Relaxed structures: P6/mmm HfB2(0001) on P63/mmc Mg(0001)

1 cell of HfB2(0001) on 1 of Mg(0001), with [2-1-10] along [11-20]; the film is strained by +0.3% and +0.3% in the plane and +0.2% along its normal. The learned potential PET-MAD placed the film on the substrate, for up to three pairs of terminations. DFT then relaxed up to 6 Å on each side of the interface, with the rest of the substrate held and the rest of the film rigid, and the same atoms of each slab alone.

The interface (8 B, 4 Hf and 5 Mg atoms), relaxed in r2SCAN+rVV10:
17
Lattice="3.1418 0 0 -1.5709 2.7208 0 0 0 38.4" pbc="T T F"
Mg 1.571 0.907 7.163
Mg 0.001 1.813 9.78
Mg 1.571 0.907 12.377
Mg 0.002 1.802 14.925
Mg 1.55 0.892 17.511
B -0.025 1.8 19.225
B 1.546 2.707 19.233
Hf 1.545 0.893 20.962
B -0.026 1.799 22.688
B 1.546 2.706 22.69
Hf 1.545 0.892 24.412
B -0.026 1.799 26.152
B 1.545 2.706 26.152
Hf 1.544 0.893 27.883
B -0.028 1.798 29.589
B 1.543 2.704 29.589
Hf 1.544 0.894 31.302

The strained slab of P6/mmm HfB2(0001) alone (8 B and 4 Hf atoms), relaxed in r2SCAN+rVV10:
12
Lattice="3.1418 0 0 -1.5709 2.7208 0 0 0 25.6" pbc="T T F"
B -0.024 1.796 6.764
B 1.555 2.699 6.764
Hf 1.551 0.887 8.377
B -0.021 1.795 10.148
B 1.552 2.7 10.148
Hf 1.551 0.887 11.887
B -0.02 1.794 13.627
B 1.551 2.701 13.627
Hf 1.549 0.887 15.358
B -0.022 1.792 17.064
B 1.549 2.699 17.064
Hf 1.549 0.888 18.777

The interface (8 B, 4 Hf and 5 Mg atoms), relaxed in r2SCAN+rVV10:
17
Lattice="3.1418 0 0 -1.5709 2.7208 0 0 0 38.4" pbc="T T F"
Mg 1.571 0.907 6.765
Mg 0.001 1.813 9.382
Mg 1.571 0.907 11.979
Mg 0 1.83 14.54
Mg 1.575 0.937 17.104
Hf 0.016 1.844 19.703
B 0.014 0.032 21.39
B 1.589 0.937 21.397
Hf 0.016 1.845 23.133
B 0.016 0.03 24.867
B 1.587 0.937 24.867
Hf 0.016 1.844 26.608
B 0.017 0.029 28.326
B 1.587 0.935 28.325
Hf 0.016 1.842 30.072
B 0.017 0.028 31.671
B 1.591 0.935 31.67

The strained slab of P6/mmm HfB2(0001) alone (8 B and 4 Hf atoms), relaxed in r2SCAN+rVV10:
12
Lattice="3.1418 0 0 -1.5709 2.7208 0 0 0 25.6" pbc="T T F"
Hf 0.02 1.846 6.827
B 0.017 0.034 8.502
B 1.593 0.938 8.502
Hf 0.02 1.846 10.243
B 0.02 0.032 11.973
B 1.591 0.939 11.973
Hf 0.02 1.846 13.713
B 0.02 0.031 15.431
B 1.591 0.937 15.431
Hf 0.019 1.844 17.178
B 0.021 0.03 18.776
B 1.594 0.937 18.776
